Relaxed structures: F-43m ZnTe(100) on Fm-3m KF(100)

4 cells of ZnTe(100) on 5 of KF(100), with [01-1] along [01-3]; the film is strained by −3.1% and −3.1% in the plane and +3.4% along its normal. The learned potential PET-MAD placed the film on the substrate, for up to three pairs of terminations. DFT then relaxed up to 6 Å on each side of the interface, with the rest of the substrate held and the rest of the film rigid, and the same atoms of each slab alone.

The interface (35 F, 35 K, 24 Te and 24 Zn atoms), relaxed in r2SCAN+rVV10:
118
Lattice="3.7311 7.4622 0 -7.4622 3.7311 0 0 0 50.4" pbc="T T F"
K 0 0 7.662
F -1.866 1.864 7.685
K -3.731 3.731 7.662
K 0 3.731 7.662
F -5.597 5.595 7.685
F -1.866 5.595 7.685
F 1.865 5.595 7.685
K -3.731 7.462 7.662
K 0 7.462 7.662
F -1.866 9.326 7.685
F 0.004 0.005 10.296
K -1.857 1.873 10.309
F -3.728 3.736 10.296
F 0.004 3.737 10.296
K -5.588 5.604 10.309
K -1.857 5.604 10.309
K 1.875 5.604 10.309
F -3.728 7.468 10.296
F 0.004 7.468 10.296
K -1.857 9.335 10.309
K 0 0 12.952
F -1.866 1.866 12.952
K -3.731 3.731 12.952
K 0 3.731 12.952
F -5.597 5.597 12.952
F -1.866 5.597 12.952
F 1.866 5.597 12.952
K -3.731 7.462 12.952
K 0 7.462 12.952
F -1.866 9.328 12.952
F 0 0 15.591
K -1.866 1.866 15.591
F -3.731 3.731 15.591
F 0 3.731 15.591
K -5.597 5.597 15.591
K -1.866 5.597 15.591
K 1.866 5.597 15.591
F -3.731 7.462 15.591
F 0 7.462 15.591
K -1.866 9.328 15.591
K 0 0 18.229
F -1.866 1.866 18.229
K -3.731 3.731 18.229
K 0 3.731 18.229
F -5.597 5.597 18.229
F -1.866 5.597 18.229
F 1.866 5.597 18.229
K -3.731 7.462 18.229
K 0 7.462 18.229
F -1.866 9.328 18.229
K -1.862 5.591 20.799
K 1.867 5.614 20.799
K -1.864 1.871 20.85
F -7.387 3.74 20.944
F -3.803 3.735 20.94
F 0.014 3.714 20.884
K -5.593 5.639 20.907
F -3.729 7.468 20.907
F -0.011 7.491 20.882
K -1.866 9.298 20.91
F 1.894 5.537 23.266
F -1.893 5.679 23.266
F -1.868 1.877 23.364
K -3.632 3.794 23.619
K -0.128 3.86 23.587
K 0.126 7.354 23.585
K 3.629 7.425 23.628
K -3.728 7.476 23.673
F -1.808 9.263 24.147
F -5.647 5.697 24.153
Zn -6.075 6.125 26.083
Zn -1.374 8.851 26.08
Te 1.957 4.767 26.746
Te -1.944 6.481 26.749
Te -0.154 0.632 26.956
Te -3.583 3.167 26.954
Zn 0.008 5.627 28.356
Zn -3.725 7.493 28.43
Zn -1.867 1.901 28.509
Zn -5.599 3.765 28.551
Te -0.907 3.794 30.022
Te 0.912 7.465 30.022
Te -4.659 5.661 30.059
Te -2.798 9.327 30.059
Zn 0.935 2.831 31.611
Zn -2.796 4.696 31.611
Zn 2.801 6.562 31.611
Zn -0.931 8.427 31.611
Te 0.002 0.965 33.184
Te -3.729 2.831 33.184
Te 1.868 4.696 33.184
Te -1.863 6.562 33.184
Zn -1.863 1.898 34.757
Zn -5.594 3.764 34.757
Zn 0.002 5.629 34.757
Zn -3.729 7.495 34.757
Te -0.931 3.764 36.331
Te -4.662 5.629 36.331
Te 0.935 7.495 36.331
Te -2.796 9.36 36.331
Zn 0.935 2.831 37.904
Zn -2.796 4.696 37.904
Zn 2.801 6.562 37.904
Zn -0.931 8.427 37.904
Te -0.008 0.952 39.479
Te -3.724 2.846 39.478
Te 1.873 4.712 39.478
Te -1.874 6.549 39.479
Zn -1.866 1.897 41.069
Zn -5.598 3.763 41.069
Zn -0.001 5.628 41.069
Zn -3.732 7.494 41.069
Te -0.647 3.621 42.707
Te -4.966 5.78 42.703
Te 0.631 7.645 42.703
Te -2.512 9.217 42.707
Zn -2.808 4.699 42.758
Zn 2.789 6.564 42.758

The strained slab of F-43m ZnTe(100) alone (24 Te and 24 Zn atoms), relaxed in r2SCAN+rVV10:
48
Lattice="3.7311 7.4622 0 -7.4622 3.7311 0 0 0 30.24" pbc="T T F"
Zn 0.937 2.838 7.099
Zn -0.929 8.434 7.097
Te -0.148 0.666 7.174
Te -3.573 3.143 7.173
Te 2.023 5.009 7.175
Te -2.014 6.262 7.173
Zn -1.862 1.903 8.806
Zn -5.592 3.768 8.805
Zn 0.004 5.634 8.805
Zn -3.727 7.499 8.806
Te -0.915 3.761 10.4
Te -4.676 5.642 10.4
Te 0.92 7.507 10.4
Te -2.78 9.358 10.4
Zn 0.934 2.834 11.972
Zn -2.797 4.7 11.972
Zn 2.8 6.566 11.972
Zn -0.931 8.431 11.972
Te 0.002 0.969 13.545
Te -3.729 2.834 13.545
Te 1.867 4.7 13.545
Te -1.864 6.566 13.545
Zn -1.864 1.902 15.119
Zn -5.595 3.767 15.119
Zn 0.002 5.633 15.119
Zn -3.729 7.498 15.119
Te -0.931 3.767 16.692
Te -4.662 5.633 16.692
Te 0.934 7.498 16.692
Te -2.797 9.364 16.692
Zn 0.934 2.834 18.265
Zn -2.797 4.7 18.265
Zn 2.8 6.566 18.265
Zn -0.931 8.431 18.265
Te -0.009 0.956 19.84
Te -3.724 2.85 19.839
Te 1.872 4.715 19.839
Te -1.874 6.553 19.84
Zn -1.867 1.901 21.43
Zn -5.598 3.767 21.43
Zn -0.002 5.632 21.43
Zn -3.733 7.498 21.43
Te -0.647 3.624 23.068
Zn -2.808 4.703 23.119
Te -4.967 5.783 23.064
Zn 2.789 6.568 23.119
Te 0.63 7.649 23.064
Te -2.513 9.221 23.068

The interface (35 F, 35 K, 24 Te and 24 Zn atoms), relaxed in r2SCAN+rVV10:
118
Lattice="3.7311 7.4622 0 -7.4622 3.7311 0 0 0 51.84" pbc="T T F"
K 0 0 6.732
K -3.731 3.731 6.732
K 0 3.731 6.732
K -3.731 7.462 6.732
K 0 7.462 6.732
F -1.866 1.864 6.755
F -5.597 5.595 6.755
F -1.866 5.595 6.755
F 1.865 5.595 6.755
F -1.866 9.326 6.755
F 0.004 0.005 9.366
K -1.857 1.873 9.379
F -3.728 3.736 9.366
F 0.004 3.737 9.366
K -5.588 5.604 9.379
K -1.857 5.604 9.379
K 1.875 5.604 9.379
F -3.728 7.468 9.366
F 0.004 7.468 9.366
K -1.857 9.335 9.379
K 0 0 12.023
F -1.866 1.866 12.023
K -3.731 3.731 12.023
K 0 3.731 12.023
F -5.597 5.597 12.023
F -1.866 5.597 12.023
F 1.866 5.597 12.023
K -3.731 7.462 12.023
K 0 7.462 12.023
F -1.866 9.328 12.023
F 0 0 14.661
K -1.866 1.866 14.661
F -3.731 3.731 14.661
F 0 3.731 14.661
K -5.597 5.597 14.661
K -1.866 5.597 14.661
K 1.866 5.597 14.661
F -3.731 7.462 14.661
F 0 7.462 14.661
K -1.866 9.328 14.661
K 0 0 17.299
F -1.866 1.866 17.299
K -3.731 3.731 17.299
K 0 3.731 17.299
F -5.597 5.597 17.299
F -1.866 5.597 17.299
F 1.866 5.597 17.299
K -3.731 7.462 17.299
K 0 7.462 17.299
F -1.866 9.328 17.299
F 0 0.001 19.94
K -5.596 5.601 19.941
K 1.853 5.598 19.928
F -3.727 7.468 19.919
K -1.854 9.332 19.927
K -1.871 1.865 19.955
F -3.729 3.736 19.959
F -0.006 3.725 19.968
K -1.864 5.592 19.951
F -0.004 7.463 19.96
F 1.858 5.602 22.52
K -3.729 7.509 22.512
F -1.852 9.337 22.531
K -3.712 11.176 22.549
F -1.867 1.854 22.585
K -3.741 3.734 22.61
K 0.002 3.731 22.629
F -5.593 5.613 22.552
F -1.883 5.588 22.572
K -0.018 7.444 22.619
Te -1.623 1.02 25.642
Te -3.645 6.032 25.684
Zn -2.17 5.616 27.635
Zn -4.962 6.891 27.615
Zn 3.32 7.493 27.592
Zn 0.676 8.92 27.628
Te -4.526 9.065 29.035
Te -2.626 3.531 29.15
Te -6.399 5.322 29.122
Te -0.754 7.264 29.072
Zn -0.761 2.579 30.7
Zn -4.525 4.42 30.698
Zn 1.092 6.271 30.667
Zn -2.642 8.189 30.663
Te 0.157 4.432 32.252
Te -3.575 6.297 32.252
Te 2.022 8.163 32.252
Te -1.709 10.029 32.252
Zn -1.709 5.365 33.825
Zn -5.44 7.23 33.825
Zn 0.157 9.096 33.825
Zn -3.575 10.961 33.825
Te -2.642 3.499 35.399
Te -6.373 5.365 35.399
Te -0.776 7.23 35.399
Te -4.507 9.096 35.399
Zn -0.776 2.566 36.972
Zn -4.507 4.432 36.972
Zn 1.089 6.297 36.972
Zn -2.642 8.163 36.972
Te 0.157 4.432 38.546
Te -3.575 6.297 38.546
Te 2.022 8.163 38.546
Te -1.709 10.029 38.546
Zn -1.727 5.373 40.114
Zn -5.424 7.217 40.113
Zn 0.173 9.082 40.113
Zn -3.593 10.97 40.114
Te -2.648 3.497 41.698
Te -6.377 5.366 41.703
Te -0.78 7.231 41.703
Te -4.513 9.094 41.698
Zn -0.54 3.051 43.169
Zn -4.753 3.943 43.167
Zn 0.843 5.809 43.167
Zn -2.406 8.648 43.169
Te 0.139 4.437 45.116
Te -1.727 10.033 45.116

The strained slab of F-43m ZnTe(100) alone (24 Te and 24 Zn atoms), relaxed in r2SCAN+rVV10:
48
Lattice="3.7311 7.4622 0 -7.4622 3.7311 0 0 0 33.6" pbc="T T F"
Te -3.587 6.263 7.061
Te 2.031 8.173 7.06
Zn -2.203 5.61 9.016
Zn -4.94 6.981 9.015
Zn 3.397 7.484 9.015
Zn 0.659 8.851 9.014
Te -2.637 3.497 10.502
Te -6.369 5.365 10.502
Te -0.773 7.23 10.493
Te -4.502 9.096 10.493
Zn -0.765 2.579 12.087
Zn -4.514 4.409 12.085
Zn 1.083 6.274 12.081
Zn -2.63 8.176 12.082
Te 0.158 4.427 13.653
Te -3.573 6.293 13.653
Te 2.024 8.158 13.653
Te -1.707 10.024 13.653
Zn -1.707 5.36 15.226
Zn -5.438 7.226 15.226
Zn 0.158 9.091 15.226
Zn -3.573 10.957 15.226
Te -2.64 3.494 16.8
Te -6.371 5.36 16.8
Te -0.774 7.226 16.8
Te -4.506 9.091 16.8
Zn -0.774 2.562 18.373
Zn -4.506 4.427 18.373
Zn 1.091 6.293 18.373
Zn -2.64 8.158 18.373
Te 0.158 4.427 19.947
Te -3.573 6.293 19.947
Te 2.024 8.158 19.947
Te -1.707 10.024 19.947
Zn -1.725 5.368 21.515
Zn -5.422 7.212 21.514
Zn 0.175 9.078 21.514
Zn -3.591 10.965 21.515
Te -2.646 3.492 23.099
Te -6.375 5.361 23.104
Te -0.779 7.227 23.104
Te -4.512 9.089 23.099
Zn -0.538 3.047 24.57
Zn -4.752 3.939 24.568
Zn 0.845 5.804 24.568
Zn -2.404 8.643 24.57
Te 0.141 4.432 26.517
Te -1.725 10.028 26.517
